Relaxed point defects in Hf3ZrO8 (P-1)

Each is one defect in a periodic cell, named by the atoms that it adds and removes. Nearby atoms may have rearranged, and its site needn't be the most stable one. Unless it was free, the lattice is the bulk crystal's, which may come from another functional.

One interstitial Mg atom (Hf24MgO64Zr8), loosely relaxed in r2SCAN:
97
Lattice="1.7794 10.4583 -0.0022 -9.3587 5.2644 0.0025 -0.8717 -5.2199 10.3862" pbc="T T T"
Hf -5.575 4.128 0.194
Hf -0.415 4.144 0.217
Hf -4.664 9.417 0.179
Hf 0.443 9.354 0.203
O -6.314 6.033 0.816
O -5.403 11.296 0.849
O -2.077 0.793 0.867
O -1.173 6.046 0.88
O -3.548 7.732 1.189
O -7.797 12.954 1.239
O -4.445 2.498 1.25
O -9.122 5.136 1.315
O -3.999 5.129 1.322
O -8.675 7.734 1.255
O -8.227 10.37 1.331
O -3.119 10.362 1.341
O -6.737 3.426 1.734
O -1.609 3.419 1.714
O -5.862 8.643 1.676
O -0.706 8.644 1.733
Hf -5.096 6.751 2.2
Hf -0.906 1.515 2.344
Hf -0.007 6.744 2.391
Hf -4.226 11.995 2.373
Zr -8.491 3.677 2.79
Zr -3.331 3.735 2.809
Zr -7.591 8.946 2.793
Zr -2.438 8.951 2.828
O -2.618 1.811 3.438
O -6.907 6.965 3.404
O -5.972 12.187 3.442
O -1.737 7.035 3.47
O -0.338 0.051 3.808
O -4.084 8.019 3.844
O 0.149 2.681 3.928
O -4.934 2.789 3.931
O 0.679 5.298 3.855
O -4.604 5.491 3.88
O -3.551 10.646 3.89
O 1.072 7.89 3.953
O -7.366 4.38 4.346
O -2.209 4.458 4.337
O -6.349 9.471 4.41
O -1.284 9.665 4.375
Mg -5.716 7.349 4.823
Hf -3.746 1.161 4.987
Hf -8.247 6.234 4.977
Hf -2.944 6.391 5.034
Hf -7.112 11.514 5.002
Hf -1.36 -1.139 5.411
Hf -0.462 4.146 5.403
Hf -5.602 4.17 5.402
Hf -4.473 9.498 5.489
O -7.146 0.855 6.047
O -2.015 0.851 6.008
O -6.482 6.053 6.016
O -1.171 6.04 6.067
O -9.507 2.49 6.439
O -4.412 2.59 6.424
O -8.68 7.752 6.419
O -9.151 5.097 6.514
O -3.998 5.146 6.508
O -3.198 7.938 6.482
O -8.209 10.338 6.506
O -4.76 0.025 6.595
O -6.742 3.479 6.929
O -1.619 3.463 6.917
O -2.401 -1.746 7.004
O -5.782 8.783 6.968
Zr -5.015 6.882 7.49
Zr -0.889 1.534 7.583
Zr -5.975 1.587 7.6
Zr 0.013 6.743 7.571
Hf -8.459 3.722 8.014
Hf -3.341 3.766 7.993
Hf -7.544 8.943 7.994
Hf -4.172 -1.478 8.052
O -2.618 1.845 8.638
O -6.845 7.068 8.612
O -7.73 1.835 8.659
O -1.685 7.071 8.699
O 0.682 5.326 9.043
O -4.422 5.362 9.05
O -5.329 0.139 9.088
O -0.208 0.108 9.051
O 0.221 2.738 9.128
O -4.899 2.779 9.105
O -3.974 7.999 9.148
O -0.644 -2.498 9.152
O -2.979 -0.757 9.54
O -2.132 4.432 9.507
O -7.265 4.454 9.502
O -6.387 9.659 9.523
Hf -3.732 1.11 10.148
Hf -7.98 6.359 10.131
Hf -8.917 1.104 10.154
Hf -2.884 6.331 10.164

One interstitial Mg atom (Hf24MgO64Zr8, charge +1, atomic moments summing to 0.7 μB), loosely relaxed in r2SCAN:
97
Lattice="1.7794 10.4583 -0.0022 -9.3587 5.2644 0.0025 -0.8717 -5.2199 10.3862" pbc="T T T"
Hf -5.567 4.139 0.191
Hf -0.429 4.14 0.2
Hf -4.678 9.401 0.213
Hf 0.455 9.355 0.2
O -2.064 0.792 0.86
O -6.329 6.02 0.86
O -1.183 6.046 0.873
O -5.414 11.283 0.865
O -4.44 2.501 1.247
O -8.666 7.739 1.243
O -7.816 12.954 1.235
O -9.109 5.133 1.302
O -4.006 5.132 1.31
O -3.566 7.722 1.26
O -8.238 10.378 1.314
O -3.118 10.358 1.353
O -6.752 3.414 1.699
O -1.596 3.422 1.709
O -5.868 8.637 1.703
O -0.718 8.657 1.747
Hf -0.894 1.519 2.336
Hf -5.125 6.735 2.283
Hf -0.018 6.741 2.381
Hf -4.227 12.012 2.364
Zr -8.493 3.675 2.782
Zr -3.333 3.74 2.8
Zr -2.442 8.936 2.818
Zr -7.616 8.964 2.76
O -2.603 1.807 3.428
O -6.889 6.999 3.457
O -1.77 7.028 3.457
O -5.959 12.217 3.457
O -0.337 0.038 3.799
O 0.66 5.308 3.845
O -4.508 5.406 3.847
O 0.163 2.671 3.918
O -4.927 2.772 3.929
O 1.062 7.887 3.946
O -3.548 10.65 3.887
O -4.169 7.992 4.013
O -7.339 4.392 4.321
O -2.177 4.431 4.341
O -6.356 9.578 4.368
O -1.313 9.652 4.385
Hf -3.709 1.182 4.974
Hf -8.237 6.192 4.965
Hf -2.916 6.344 5.022
Mg -5.969 7.682 4.984
Hf -7.129 11.531 4.983
Hf -1.368 -1.149 5.408
Hf -0.446 4.128 5.394
Hf -5.578 4.181 5.391
Hf -4.416 9.628 5.476
O -1.997 0.846 5.998
O -1.162 6.038 6.048
O -6.392 6.078 5.971
O -7.152 0.866 6.081
O -9.522 2.495 6.442
O -4.397 2.588 6.428
O -8.645 7.735 6.398
O -9.143 5.085 6.508
O -3.974 5.144 6.518
O -3.352 7.896 6.457
O -8.199 10.333 6.502
O -4.744 0.029 6.599
O -5.81 8.66 6.773
O -6.73 3.498 6.925
O -1.591 3.459 6.928
O -2.452 -1.772 6.972
Zr -0.88 1.531 7.583
Zr -5.958 1.62 7.624
Zr 0.017 6.732 7.569
Zr -5.013 6.792 7.578
Hf -4.181 -1.507 8.047
Hf -8.451 3.726 8.016
Hf -3.316 3.747 8.005
Hf -7.539 8.94 7.976
O -2.614 1.83 8.64
O -6.821 7.074 8.621
O -7.706 1.865 8.68
O -1.699 7.056 8.684
O -0.204 0.109 9.046
O 0.692 5.317 9.039
O -0.651 -2.501 9.137
O -5.331 0.133 9.076
O 0.251 2.743 9.109
O -4.885 2.769 9.142
O -4.413 5.336 9.078
O -3.986 7.987 9.144
O -6.339 9.686 9.438
O -3.002 -0.77 9.529
O -2.121 4.423 9.518
O -7.256 4.462 9.504
Hf -8.904 1.104 10.147
Hf -7.981 6.355 10.134
Hf -3.753 1.105 10.168
Hf -2.872 6.321 10.181

One interstitial Na atom (Hf24NaO64Zr8, charge -1), loosely relaxed in r2SCAN:
97
Lattice="1.7794 10.4583 -0.0022 -9.3587 5.2644 0.0025 -0.8717 -5.2199 10.3862" pbc="T T T"
Hf -0.453 4.134 0.229
Hf -5.567 4.167 0.226
Hf -4.672 9.427 0.212
Hf 0.442 9.37 0.223
O -6.232 6.14 0.815
O -2.095 0.814 0.874
O -1.206 6.022 0.853
O -5.428 11.314 0.868
O -4.437 2.532 1.25
O -3.518 7.783 1.22
O -7.839 12.931 1.23
O -9.162 5.123 1.339
O -3.984 5.169 1.33
O -8.644 7.69 1.294
O -8.251 10.343 1.334
O -3.12 10.404 1.342
O -1.596 3.41 1.741
O -5.81 8.715 1.748
O -6.75 3.463 1.762
O -0.7 8.659 1.751
Hf -0.914 1.498 2.384
Na -7.319 5.462 2.42
Hf -0.029 6.717 2.39
Hf -4.986 6.88 2.381
Hf -4.246 12.04 2.387
Zr -3.354 3.731 2.819
Zr -7.564 8.969 2.849
Zr -2.42 8.988 2.835
Zr -8.695 3.485 2.96
O -1.823 6.997 3.399
O -2.629 1.801 3.462
O -6.76 7.107 3.527
O -6.001 12.187 3.471
O -0.262 0.111 3.865
O 0.622 5.27 3.869
O -4.471 5.401 3.853
O -4.053 8.011 3.941
O -3.588 10.626 3.88
O 0.204 2.678 3.961
O -4.946 2.756 3.951
O 0.786 7.766 4.025
O -1.245 9.681 4.337
O -2.174 4.411 4.351
O -7.272 4.479 4.37
O -6.398 9.679 4.378
Hf -3.773 1.107 4.991
Hf -8.031 6.348 5.047
Hf -2.901 6.336 4.985
Hf -7.181 11.57 5.037
Hf -1.277 -1.099 5.406
Hf -0.447 4.132 5.406
Hf -5.579 4.19 5.407
Hf -4.67 9.426 5.42
O -1.198 6.029 6.041
O -2.043 0.829 6.054
O -7.194 0.855 6.075
O -6.293 6.098 6.069
O -3.511 7.782 6.446
O -4.859 -0.084 6.533
O -9.518 2.548 6.548
O -4.407 2.536 6.45
O -3.979 5.146 6.534
O -9.073 5.17 6.543
O -8.638 7.795 6.473
O -8.228 10.372 6.532
O -2.495 -1.774 6.935
O -6.718 3.494 6.947
O -1.614 3.459 6.939
O -5.835 8.723 6.947
Zr -0.888 1.536 7.585
Zr -5.987 1.565 7.576
Zr -5.106 6.799 7.579
Zr -0.009 6.768 7.551
Hf -4.213 -1.497 8.008
Hf -3.338 3.739 8.009
Hf -8.447 3.756 8.013
Hf -7.568 8.978 8.022
O -2.626 1.833 8.653
O -7.726 1.863 8.659
O -6.85 7.085 8.666
O -1.731 7.063 8.666
O -5.332 0.136 9.057
O -0.223 0.115 9.064
O -4.907 2.784 9.133
O 0.23 2.763 9.142
O -4.455 5.381 9.066
O 0.678 5.356 9.053
O -4.006 8.014 9.145
O -0.652 -2.477 9.17
O -3.032 -0.794 9.515
O -2.16 4.44 9.527
O -7.267 4.462 9.532
O -6.374 9.707 9.525
Hf -8.91 1.154 10.12
Hf -3.769 1.107 10.162
Hf -2.892 6.348 10.179
Hf -8.02 6.353 10.176

One interstitial Na atom (Hf24NaO64Zr8, atomic moments summing to 0.8 μB), loosely relaxed in r2SCAN:
97
Lattice="1.7794 10.4583 -0.0022 -9.3587 5.2644 0.0025 -0.8717 -5.2199 10.3862" pbc="T T T"
Hf -0.454 4.132 0.224
Hf -5.562 4.17 0.221
Hf -4.675 9.425 0.211
Hf 0.436 9.37 0.221
O -6.225 6.147 0.809
O -2.092 0.813 0.875
O -1.205 6.023 0.861
O -5.43 11.31 0.876
O -3.507 7.786 1.227
O -7.848 12.918 1.247
O -4.444 2.533 1.255
O -9.157 5.118 1.337
O -3.982 5.17 1.335
O -8.648 7.688 1.289
O -8.254 10.342 1.334
O -3.117 10.406 1.342
O -1.598 3.41 1.739
O -5.808 8.713 1.75
O -6.754 3.465 1.754
O -0.702 8.654 1.753
Hf -0.917 1.501 2.386
Na -7.307 5.482 2.416
Hf -0.043 6.704 2.39
Hf -4.979 6.884 2.383
Hf -4.245 12.038 2.386
Zr -3.348 3.734 2.821
Zr -7.566 8.962 2.843
Zr -2.419 8.994 2.828
Zr -8.674 3.51 2.915
O -1.795 7.003 3.422
O -2.627 1.801 3.467
O -6.756 7.11 3.538
O -5.991 12.205 3.489
O -0.261 0.102 3.865
O -4.94 2.761 3.947
O 0.626 5.282 3.866
O -4.475 5.402 3.855
O -4.03 8.012 3.943
O -3.587 10.627 3.876
O 0.202 2.679 3.963
O 0.868 7.805 4.016
O -1.26 9.675 4.347
O -2.17 4.417 4.353
O -7.286 4.469 4.361
O -6.4 9.675 4.376
Hf -3.786 1.117 4.991
Hf -8.033 6.349 5.046
Hf -2.898 6.333 4.991
Hf -7.171 11.546 5.032
Hf -1.305 -1.084 5.418
Hf -0.445 4.131 5.411
Hf -5.583 4.187 5.407
Hf -4.669 9.42 5.424
O -1.178 6.045 6.042
O -7.196 0.847 6.073
O -2.057 0.827 6.061
O -6.302 6.086 6.078
O -4.412 2.54 6.45
O -3.522 7.774 6.445
O -4.862 -0.085 6.532
O -9.528 2.55 6.499
O -3.982 5.146 6.533
O -9.089 5.164 6.54
O -8.647 7.787 6.476
O -8.225 10.371 6.534
O -2.5 -1.772 6.933
O -6.728 3.487 6.938
O -1.616 3.461 6.937
O -5.842 8.715 6.942
Zr -0.891 1.537 7.589
Zr -5.992 1.564 7.576
Zr -5.111 6.795 7.584
Zr -0.007 6.767 7.566
Hf -4.22 -1.495 8.011
Hf -3.339 3.739 8.011
Hf -8.45 3.752 8.01
Hf -7.564 8.973 8.028
O -7.737 1.86 8.647
O -2.622 1.838 8.66
O -6.849 7.085 8.674
O -1.729 7.063 8.664
O -5.334 0.135 9.057
O -0.223 0.113 9.063
O -4.907 2.78 9.136
O 0.226 2.756 9.148
O -4.454 5.379 9.069
O 0.673 5.353 9.055
O -4.008 8.009 9.145
O -0.661 -2.482 9.159
O -3.032 -0.79 9.512
O -2.158 4.445 9.525
O -7.269 4.46 9.526
O -6.372 9.708 9.525
Hf -8.905 1.15 10.118
Hf -3.774 1.108 10.162
Hf -8.021 6.347 10.18
Hf -2.891 6.35 10.181

One interstitial Na atom (Hf48NaO128Zr16, charge +1), relaxed in r2SCAN:
193
Lattice="-8.469 10.4936 0.0014 -10.2303 0.0445 10.3886 10.2664 -0.026 10.3815" pbc="T T T"
O -3.996 5.134 1.332
O -8.239 10.376 1.312
O -1.609 3.411 1.713
O -5.851 8.651 1.712
Hf -0.906 1.525 2.349
Hf -5.118 6.767 2.378
Zr -3.342 3.715 2.813
Zr -7.596 8.911 2.771
O -2.603 1.791 3.463
O -6.848 7.017 3.452
O -0.309 0.048 3.813
O -4.924 2.741 3.94
O 0.201 2.684 3.944
O -4.465 5.371 3.864
O -9.173 7.949 3.94
O -4.04 7.974 3.941
O -7.276 4.434 4.339
O -2.149 4.429 4.325
O -6.409 9.625 4.314
O -11.539 9.676 4.34
Hf 1.188 0.883 4.932
Hf -3.788 1.1 4.974
Hf -8.023 6.327 4.976
Hf -2.89 6.332 4.973
Na 2.558 2.855 5.372
Hf -0.451 4.131 5.405
Hf -5.553 4.163 5.411
Hf -9.844 9.351 5.411
Hf -4.661 9.404 5.41
O -2.057 0.798 6.038
O 3.022 0.811 6.044
O -1.155 6.032 6.044
O -6.293 6.062 6.048
O -4.401 2.53 6.442
O 0.707 2.454 6.432
O -8.656 7.748 6.447
O -3.514 7.767 6.435
O 1.188 5.05 6.498
O -9.096 5.128 6.526
O -3.965 5.131 6.523
O -8.24 10.315 6.495
O -13.328 10.4 6.529
O -3.095 10.373 6.521
O -1.61 3.44 6.915
O -6.725 3.467 6.923
O -10.982 8.701 6.931
O -5.848 8.695 6.904
O -0.715 8.67 6.904
O 3.613 3.52 6.988
Zr -5.995 1.547 7.568
Zr -0.889 1.518 7.567
Zr 4.274 1.521 7.586
Zr -10.232 6.779 7.582
Zr -5.103 6.776 7.561
Zr 0.024 6.752 7.557
Hf -8.444 3.735 8.009
Hf -3.328 3.724 8.011
Hf -12.691 8.993 8.02
Hf -7.559 8.952 8.011
Hf -2.427 8.951 7.999
Hf 1.808 3.73 8.077
O -7.723 1.847 8.666
O -2.603 1.832 8.667
O 2.537 1.833 8.662
O -11.967 7.094 8.671
O -6.829 7.081 8.664
O -1.704 7.063 8.656
O -0.204 0.111 9.04
O 4.915 0.102 9.049
O -5.336 0.136 9.066
O 0.237 2.75 9.133
O 5.363 2.725 9.139
O -10.016 2.779 9.134
O -4.889 2.767 9.136
O 0.689 5.345 9.051
O -9.567 5.375 9.061
O -4.444 5.364 9.056
O -14.252 8.034 9.141
O -9.126 8.008 9.136
O -3.996 7.998 9.121
O 1.123 7.974 9.126
O -2.133 4.444 9.5
O 2.988 4.428 9.543
O -12.382 4.48 9.517
O -7.256 4.464 9.506
O -16.619 9.722 9.51
O -11.494 9.71 9.511
O -6.366 9.694 9.493
O -1.247 9.675 9.495
Hf -8.895 1.116 10.163
Hf -3.774 1.109 10.179
Hf 1.355 1.087 10.166
Hf 6.476 1.074 10.165
Hf -2.878 6.336 10.161
Hf 2.253 6.324 10.173
Hf -13.129 6.377 10.18
Hf -8 6.357 10.168
Hf -0.429 4.149 10.599
Hf 4.716 4.135 10.608
Hf -10.675 4.186 10.587
Hf -5.545 4.169 10.594
Hf -14.909 9.434 10.603
Hf -9.785 9.414 10.598
Hf -4.659 9.399 10.586
Hf 0.462 9.378 10.58
O 3.067 0.8 11.249
O 8.186 0.778 11.245
O -7.192 0.825 11.269
O -2.059 0.813 11.261
O -1.172 6.039 11.255
O 3.965 6.03 11.256
O -11.416 6.078 11.267
O -6.295 6.059 11.266
O -9.551 2.531 11.63
O -4.436 2.51 11.644
O 0.697 2.49 11.63
O 5.829 2.476 11.633
O -3.533 7.742 11.621
O 1.587 7.715 11.626
O -13.783 7.777 11.642
O -8.661 7.754 11.636
O -3.984 5.144 11.71
O 1.139 5.122 11.703
O -9.11 5.163 11.693
O -13.349 10.409 11.719
O -8.216 10.39 11.697
O -3.095 10.375 11.697
O -6.734 3.428 12.085
O -1.592 3.424 12.101
O 3.539 3.411 12.106
O -10.951 8.688 12.105
O -5.825 8.678 12.09
O -0.695 8.653 12.094
Hf -5.098 6.797 12.747
Hf -6.012 1.548 12.764
Hf -0.867 1.53 12.755
Hf 4.251 1.518 12.754
Hf -10.229 6.801 12.762
Hf 0.019 6.75 12.75
Zr -8.462 3.751 13.13
Zr -3.311 3.729 13.191
Zr 1.804 3.705 13.196
Zr -12.679 8.997 13.202
Zr -7.552 8.983 13.194
Zr -2.435 8.963 13.178
O -2.59 1.811 13.847
O 2.536 1.785 13.84
O -1.686 7.041 13.834
O -6.802 7.086 13.848
O -7.746 1.804 13.863
O -11.941 7.075 13.859
O -0.223 0.127 14.236
O 4.904 0.122 14.235
O 0.666 5.342 14.236
O -9.557 5.372 14.236
O -4.415 5.411 14.249
O -5.353 0.161 14.253
O 0.211 2.721 14.321
O -4.919 2.772 14.343
O -9.14 7.987 14.323
O -4.009 7.992 14.315
O -7.159 4.53 14.632
O -2.134 4.443 14.723
O -11.495 9.711 14.718
O -6.365 9.69 14.714
Hf -7.975 6.364 15.338
Hf -3.758 1.12 15.357
Hf 1.362 1.09 15.354
Hf -2.832 6.379 15.353
Hf -0.406 4.148 15.789
Hf -5.379 4.285 15.796
Hf -9.769 9.419 15.787
Hf -4.641 9.413 15.79
O -2.043 0.825 16.435
O 3.085 0.816 16.428
O -6.236 6.112 16.421
O -1.127 6.067 16.421
O 0.735 2.51 16.825
O -4.363 2.563 16.829
O -8.62 7.767 16.825
O -3.492 7.786 16.824
O -3.89 5.179 16.927
O -8.193 10.374 16.9
O -1.582 3.464 17.306
O -5.817 8.721 17.309
Zr -0.851 1.537 17.949
Zr -5.076 6.812 17.969
Hf -3.289 3.731 18.408
Hf -7.539 8.981 18.389
O -6.816 7.086 19.047
O -2.579 1.845 19.052
O -0.192 0.121 19.433
O -4.424 5.371 19.448

One interstitial Ag atom (AgHf24O64Zr8, charge +3), loosely relaxed in r2SCAN:
97
Lattice="1.7794 10.4583 -0.0022 -9.3587 5.2644 0.0025 -0.8717 -5.2199 10.3862" pbc="T T T"
Hf -5.568 4.175 0.22
Hf -0.454 4.155 0.177
Hf -4.688 9.399 0.229
Hf 0.446 9.361 0.216
O -2.084 0.782 0.885
O -6.332 6.041 0.925
O -1.187 6.046 0.87
O -5.429 11.275 0.885
O -4.441 2.529 1.239
O -3.552 7.747 1.247
O -9.116 5.147 1.307
O -3.997 5.159 1.323
O -8.659 7.751 1.256
O -8.246 10.381 1.291
O -3.12 10.375 1.343
O -7.79 12.957 1.25
O -6.759 3.418 1.698
O -1.602 3.414 1.686
O -5.874 8.64 1.724
O -0.696 8.638 1.734
Hf -0.902 1.524 2.332
Hf -5.061 6.767 2.324
Hf 0 6.738 2.375
Hf -4.23 12.026 2.357
Zr -7.654 8.975 2.689
Zr -8.492 3.68 2.781
Zr -3.321 3.753 2.794
Zr -2.41 8.962 2.787
O -2.588 1.831 3.439
O -6.861 7.004 3.495
O -1.702 7.029 3.467
O -5.943 12.23 3.484
O -0.365 0.03 3.796
O 0.712 5.294 3.848
O 0.182 2.661 3.927
O -4.914 2.802 3.92
O -4.486 5.433 3.875
O -3.997 8.032 3.947
O -3.519 10.688 3.877
O 1.077 7.892 3.96
O -7.326 4.449 4.322
O -2.159 4.453 4.329
O -6.263 9.645 4.303
O -1.323 9.658 4.38
Hf -3.698 1.2 4.972
Hf -8.333 6.149 4.981
Hf -2.869 6.364 4.979
Hf -7.13 11.586 5.015
Ag -6.337 7.875 5.188
Hf -1.399 -1.168 5.411
Hf -0.45 4.128 5.403
Hf -5.547 4.17 5.369
Hf -4.344 9.606 5.405
O -1.996 0.833 6.003
O -7.132 0.846 6.066
O -1.16 6.039 6.053
O -6.415 6.108 6.078
O -4.395 2.598 6.422
O -8.68 7.722 6.44
O -9.544 2.494 6.466
O -9.158 5.067 6.508
O -4.03 5.198 6.535
O -3.499 7.832 6.457
O -8.192 10.321 6.508
O -4.733 0.004 6.589
O -2.509 -1.798 6.946
O -6.734 3.524 6.9
O -1.617 3.462 6.916
O -5.817 8.748 6.882
Zr -0.909 1.528 7.595
Zr -5.964 1.618 7.606
Zr 0.002 6.738 7.589
Zr -5.022 6.78 7.695
Hf -8.446 3.728 8.027
Hf -3.319 3.755 8.008
Hf -4.195 -1.492 8.053
Hf -7.617 8.986 8.058
O -2.623 1.854 8.649
O -7.697 1.879 8.689
O -6.804 7.114 8.658
O -1.716 7.078 8.698
O -0.199 0.115 9.04
O -0.657 -2.497 9.144
O -5.339 0.149 9.078
O 0.235 2.744 9.135
O -4.888 2.798 9.134
O 0.679 5.332 9.058
O -4.431 5.374 9.093
O -4.019 8.004 9.126
O -3.013 -0.749 9.5
O -2.131 4.445 9.513
O -7.248 4.48 9.499
O -6.345 9.712 9.458
Hf -8.889 1.12 10.166
Hf -3.763 1.129 10.167
Hf -2.863 6.335 10.205
Hf -7.989 6.355 10.154

One interstitial Ag atom (AgHf24O64Zr8, charge -1), loosely relaxed in r2SCAN:
97
Lattice="1.7794 10.4583 -0.0022 -9.3587 5.2644 0.0025 -0.8717 -5.2199 10.3862" pbc="T T T"
Hf -5.575 4.142 0.181
Hf -0.421 4.169 0.183
Hf -4.658 9.42 0.196
Hf 0.454 9.404 0.223
O -6.261 6.081 0.756
O -2.094 0.814 0.914
O -1.186 6.048 0.878
O -5.425 11.282 0.921
O -3.537 7.739 1.2
O -8.703 7.782 1.209
O -4.448 2.505 1.27
O -3.993 5.125 1.256
O -9.121 5.186 1.336
O -8.233 10.388 1.331
O -3.109 10.378 1.323
O -7.761 13.002 1.27
O -1.604 3.437 1.697
O -6.728 3.471 1.733
O -0.706 8.637 1.694
O -5.835 8.66 1.693
Hf -5.109 6.753 2.212
Hf -0.878 1.553 2.371
Hf 0.009 6.76 2.38
Hf -4.228 12.026 2.394
Zr -3.33 3.742 2.806
Zr -8.459 3.77 2.824
Zr -7.587 8.957 2.79
Zr -2.417 8.988 2.797
O -7.028 6.92 3.17
O -2.588 1.842 3.477
O -1.662 7.056 3.492
O -5.931 12.324 3.502
O -4.411 5.382 3.734
O -0.287 0.115 3.862
O 0.662 5.352 3.864
O -3.91 8.038 3.874
O 1.086 7.959 3.924
O -3.578 10.651 3.87
O 0.189 2.723 3.977
O -4.927 2.784 3.966
O -2.138 4.462 4.328
O -6.354 9.668 4.288
O -1.269 9.717 4.306
O -7.267 4.513 4.352
Ag -5.764 7.126 4.874
Hf -3.788 1.161 4.974
Hf -2.902 6.366 4.988
Hf -7.122 11.571 4.972
Hf -8.167 6.258 5.101
Hf -1.379 -1.105 5.399
Hf -0.441 4.161 5.42
Hf -5.595 4.183 5.49
Hf -4.622 9.428 5.462
O -7.204 0.785 6.06
O -2.093 0.847 6.06
O -1.182 6.054 6.077
O -9.542 2.534 6.416
O -4.825 -0.058 6.531
O -4.402 2.556 6.468
O -9.249 5.115 6.514
O -3.998 5.133 6.502
O -8.672 7.772 6.503
O -3.382 7.823 6.495
O -8.212 10.375 6.522
O -6.766 5.616 6.728
O -6.808 3.23 6.77
O -2.507 -1.777 6.911
O -1.633 3.472 6.915
O -5.787 8.847 7.09
Zr -5.204 6.816 7.508
Zr -5.987 1.512 7.562
Zr -0.915 1.553 7.595
Zr 0.03 6.79 7.56
Hf -4.223 -1.51 8.017
Hf -8.358 3.805 7.958
Hf -3.343 3.766 8.016
Hf -7.568 9.017 8.055
O -7.71 1.888 8.664
O -2.609 1.888 8.685
O -1.66 7.105 8.722
O -6.813 7.215 8.801
O -0.611 -2.411 9.085
O -5.323 0.11 9.053
O -0.175 0.176 9.06
O -4.917 2.775 9.11
O -4.429 5.368 9.053
O 0.68 5.398 9.063
O 0.199 2.794 9.159
O -3.986 7.989 9.155
O -2.974 -0.739 9.469
O -7.231 4.497 9.497
O -2.117 4.483 9.497
O -6.404 9.742 9.556
Hf -3.76 1.104 10.149
Hf -8.893 1.182 10.142
Hf -7.991 6.397 10.183
Hf -2.887 6.356 10.16
